Relaxed structures from a DFT study of AlCl3 adsorbed on Ge(110), with one H on each top Ge atom

They can include metastable forms and reference structures, such as a clean host or a free molecule. Learned potentials proposed many of the starting structures, and made any amorphous part.

A slab (AlCl3Ge60H24), relaxed in r2SCAN+rVV10 with the first 24 atoms held:
88
Lattice="11.9997 0 0 0 11.3135 0 0 0 31" pbc="T T F"
H 2 0.518 5
H 6 0.518 5
H 10 0.518 5
H 0 3.724 5
H 4 3.724 5
H 8 3.724 5
H 2 6.175 5
H 6 6.175 5
H 10 6.175 5
H 0 9.381 5
H 4 9.381 5
H 8 9.381 5
Ge 2 1.414 6.253
Ge 6 1.414 6.253
Ge 10 1.414 6.253
Ge 0 2.828 6.253
Ge 4 2.828 6.253
Ge 8 2.828 6.253
Ge 2 7.071 6.253
Ge 6 7.071 6.253
Ge 10 7.071 6.253
Ge 0 8.485 6.253
Ge 4 8.485 6.253
Ge 8 8.485 6.253
Ge 2.001 0 8.233
Ge 6 0 8.233
Ge 10 0.001 8.237
Ge 0.001 4.242 8.232
Ge 4 4.243 8.234
Ge 7.999 4.242 8.232
Ge 2 5.656 8.233
Ge 6 5.656 8.233
Ge 10 5.652 8.231
Ge -0.001 9.902 8.232
Ge 4 9.901 8.232
Ge 8.001 9.902 8.232
Ge 2.001 1.411 10.226
Ge 5.999 1.411 10.226
Ge 10 1.411 10.235
Ge 0 2.827 10.222
Ge 4 2.831 10.229
Ge 8 2.827 10.222
Ge 2.001 7.072 10.224
Ge 6 7.072 10.224
Ge 10 7.075 10.219
Ge 0.001 8.489 10.226
Ge 4 8.487 10.223
Ge 8 8.489 10.226
Ge 10 0.016 12.248
Ge 0.016 4.234 12.218
Ge 4 4.243 12.224
Ge 7.985 4.234 12.218
Ge 10 5.627 12.197
Ge 2.003 5.664 12.219
Ge 5.997 5.664 12.219
Ge 4 9.894 12.217
Ge 8.005 9.902 12.22
Ge 11.995 9.902 12.219
Ge 2.003 11.31 12.219
Ge 5.997 11.311 12.22
Ge 10 7.156 14.106
Ge 2.003 1.424 14.19
Ge 5.998 1.425 14.19
Ge 10 1.459 14.225
Ge 0.016 2.822 14.198
Ge 4 2.81 14.195
Ge 7.984 2.822 14.199
Ge 2.014 7.074 14.207
Ge 5.987 7.074 14.207
Ge 0.037 8.488 14.214
Ge 4 8.474 14.196
Ge 7.963 8.488 14.214
H 2.001 0.527 15.441
H 5.999 0.527 15.441
H 0.064 3.744 15.426
H 4 3.704 15.448
H 7.937 3.744 15.426
H 10 6.135 15.379
H 4 9.374 15.445
H 8.014 9.402 15.445
H 11.986 9.402 15.445
H 10 0.559 15.473
H 2.016 6.172 15.45
H 5.984 6.172 15.45
Al 10.001 6.099 17.218
Cl 10.002 4.024 17.531
Cl 8.207 7.106 17.634
Cl 11.792 7.109 17.635

A slab (AlCl3Ge60H24), relaxed in r2SCAN+rVV10 with the first 24 atoms held:
88
Lattice="11.9997 0 0 0 11.3135 0 0 0 31" pbc="T T F"
H 2 0.518 5
H 6 0.518 5
H 10 0.518 5
H 0 3.724 5
H 4 3.724 5
H 8 3.724 5
H 2 6.175 5
H 6 6.175 5
H 10 6.175 5
H 0 9.381 5
H 4 9.381 5
H 8 9.381 5
Ge 2 1.414 6.253
Ge 6 1.414 6.253
Ge 10 1.414 6.253
Ge 0 2.828 6.253
Ge 4 2.828 6.253
Ge 8 2.828 6.253
Ge 2 7.071 6.253
Ge 6 7.071 6.253
Ge 10 7.071 6.253
Ge 0 8.485 6.253
Ge 4 8.485 6.253
Ge 8 8.485 6.253
Ge 2 -0.001 8.233
Ge 9.999 -0.001 8.233
Ge 0 4.244 8.232
Ge 4.001 4.245 8.232
Ge 7.999 4.245 8.232
Ge 1.999 5.656 8.233
Ge 6 5.658 8.237
Ge 10 5.656 8.233
Ge 0 9.899 8.234
Ge 3.999 9.898 8.232
Ge 8.001 9.899 8.232
Ge 6 11.309 8.23
Ge 1.999 1.416 10.224
Ge 6 1.419 10.218
Ge 10 1.416 10.224
Ge 0 2.83 10.223
Ge 3.999 2.833 10.226
Ge 8 2.833 10.226
Ge 1.999 7.067 10.226
Ge 6 7.066 10.236
Ge 10 7.067 10.227
Ge -0.001 8.486 10.228
Ge 3.999 8.482 10.222
Ge 8 8.483 10.221
Ge 1.997 0.007 12.217
Ge 10.002 0.007 12.218
Ge -0.001 4.237 12.219
Ge 4.004 4.245 12.222
Ge 7.994 4.245 12.222
Ge 1.997 5.653 12.221
Ge 10.002 5.653 12.221
Ge -0.001 9.9 12.223
Ge 3.984 9.891 12.216
Ge 8.015 9.891 12.216
Ge 6 11.283 12.194
Ge 6 5.674 12.251
Ge 5.999 1.496 14.103
Ge 1.986 1.414 14.206
Ge 10.012 1.415 14.207
Ge -0.001 2.816 14.197
Ge 3.963 2.827 14.215
Ge 8.036 2.828 14.215
Ge 1.997 7.082 14.19
Ge 5.999 7.119 14.227
Ge 10.002 7.082 14.19
Ge -0.001 8.467 14.194
Ge 3.982 8.481 14.198
Ge 8.016 8.481 14.198
H 1.982 0.511 15.448
H 5.999 0.469 15.371
H 10.015 0.512 15.449
H -0.001 3.714 15.446
H 4.014 3.739 15.448
H 7.984 3.74 15.447
H 2 6.186 15.442
H 10 6.185 15.442
H -0.001 9.362 15.447
H 3.929 9.406 15.422
H 8.07 9.406 15.422
H 5.999 6.22 15.476
Al 5.994 0.416 17.205
Cl 6.001 9.652 17.507
Cl 4.194 1.411 17.621
Cl 7.784 1.426 17.631

A slab (AlCl3Ge60H24), relaxed in r2SCAN+rVV10 with the first 24 atoms held:
88
Lattice="11.9997 0 0 0 11.3135 0 0 0 31" pbc="T T F"
H 2 0.518 5
H 6 0.518 5
H 10 0.518 5
H 0 3.724 5
H 4 3.724 5
H 8 3.724 5
H 2 6.175 5
H 6 6.175 5
H 10 6.175 5
H 0 9.381 5
H 4 9.381 5
H 8 9.381 5
Ge 2 1.414 6.253
Ge 6 1.414 6.253
Ge 10 1.414 6.253
Ge 0 2.828 6.253
Ge 4 2.828 6.253
Ge 8 2.828 6.253
Ge 2 7.071 6.253
Ge 6 7.071 6.253
Ge 10 7.071 6.253
Ge 0 8.485 6.253
Ge 4 8.485 6.253
Ge 8 8.485 6.253
Ge 1.999 0 8.232
Ge 6.001 0 8.232
Ge 10 0 8.234
Ge -0.001 4.242 8.233
Ge 4 4.241 8.237
Ge 8 4.242 8.233
Ge 2.001 5.654 8.232
Ge 5.999 5.654 8.232
Ge 10 5.655 8.232
Ge 0 9.899 8.233
Ge 4 9.904 8.23
Ge 8 9.899 8.233
Ge 2 1.416 10.222
Ge 6 1.416 10.221
Ge 10 1.412 10.229
Ge -0.001 2.831 10.227
Ge 4 2.832 10.236
Ge 8.001 2.831 10.226
Ge 2 7.065 10.226
Ge 6 7.066 10.226
Ge 10 7.068 10.223
Ge 0 8.482 10.223
Ge 4 8.479 10.218
Ge 8 8.482 10.224
Ge 1.984 0.008 12.216
Ge 6.015 0.008 12.216
Ge 8.002 4.245 12.22
Ge 11.997 4.245 12.221
Ge 2.005 5.654 12.222
Ge 5.995 5.653 12.221
Ge 9.999 5.661 12.219
Ge 4 9.929 12.194
Ge 8.002 9.891 12.218
Ge 11.997 9.892 12.217
Ge 9.999 11.312 12.223
Ge 4 4.225 12.25
Ge 4 8.403 14.103
Ge 1.983 1.418 14.198
Ge 6.017 1.418 14.198
Ge 10 1.431 14.195
Ge 4 2.779 14.227
Ge 8.002 2.817 14.19
Ge 11.997 2.816 14.191
Ge 1.962 7.071 14.215
Ge 6.036 7.07 14.214
Ge 9.999 7.083 14.197
Ge 8.012 8.483 14.207
Ge 11.985 8.484 14.206
H 1.931 0.493 15.423
H 6.07 0.493 15.422
H 9.999 0.536 15.447
H 0 3.713 15.442
H 8 3.713 15.441
H 2.014 6.159 15.448
H 5.984 6.157 15.447
H 10 6.184 15.446
H 4 9.429 15.371
H 8.014 9.386 15.45
H 11.981 9.388 15.447
H 4 3.678 15.475
Al 3.992 9.479 17.205
Cl 4.008 0.243 17.509
Cl 2.187 8.492 17.617
Cl 5.776 8.459 17.632

A slab (Ge60H24), relaxed in r2SCAN+rVV10 with the first 24 atoms held:
84
Lattice="11.9997 0 0 0 11.3135 0 0 0 27" pbc="T T F"
H 2 0.518 5
H 6 0.518 5
H 10 0.518 5
H 0 3.724 5
H 4 3.724 5
H 8 3.724 5
H 2 6.175 5
H 6 6.175 5
H 10 6.175 5
H 0 9.381 5
H 4 9.381 5
H 8 9.381 5
Ge 2 1.414 6.253
Ge 6 1.414 6.253
Ge 10 1.414 6.253
Ge 0 2.828 6.253
Ge 4 2.828 6.253
Ge 8 2.828 6.253
Ge 2 7.071 6.253
Ge 6 7.071 6.253
Ge 10 7.071 6.253
Ge 0 8.485 6.253
Ge 4 8.485 6.253
Ge 8 8.485 6.253
Ge 2 -0.001 8.233
Ge 10 -0.001 8.233
Ge 0 4.243 8.232
Ge 4 4.243 8.233
Ge 8 4.243 8.233
Ge 2 5.656 8.232
Ge 6 5.656 8.233
Ge 10 5.656 8.233
Ge 0 9.9 8.233
Ge 4 9.9 8.233
Ge 8 9.9 8.233
Ge 6 11.312 8.232
Ge 2 1.414 10.225
Ge 6 1.412 10.224
Ge 9.999 1.414 10.225
Ge 0 2.829 10.224
Ge 4 2.829 10.225
Ge 7.999 2.829 10.225
Ge 1.999 7.07 10.224
Ge 6 7.07 10.225
Ge 9.999 7.07 10.224
Ge -0.001 8.486 10.225
Ge 4 8.485 10.225
Ge 7.999 8.486 10.224
Ge 2 0 12.218
Ge 6 -0.001 12.218
Ge 9.999 0 12.219
Ge -0.001 4.243 12.217
Ge 3.999 4.243 12.218
Ge 8 4.243 12.217
Ge 1.999 5.656 12.217
Ge 6 5.656 12.218
Ge 9.999 5.656 12.217
Ge -0.001 9.9 12.219
Ge 4 9.899 12.218
Ge 7.999 9.899 12.218
Ge 1.999 1.43 14.189
Ge 5.999 1.431 14.189
Ge 9.999 1.431 14.19
Ge -0.001 2.814 14.189
Ge 3.999 2.814 14.19
Ge 7.999 2.814 14.19
Ge 1.999 7.085 14.189
Ge 5.999 7.086 14.189
Ge 9.999 7.085 14.189
Ge -0.001 8.469 14.19
Ge 3.999 8.469 14.189
Ge 8 8.469 14.19
H 1.998 0.535 15.443
H 5.999 0.535 15.443
H 9.999 0.535 15.445
H -0.001 3.712 15.441
H 3.999 3.711 15.443
H 7.999 3.712 15.442
H 2 6.189 15.443
H 5.999 6.189 15.443
H 10 6.189 15.442
H -0.001 9.365 15.444
H 4 9.366 15.443
H 7.999 9.366 15.442
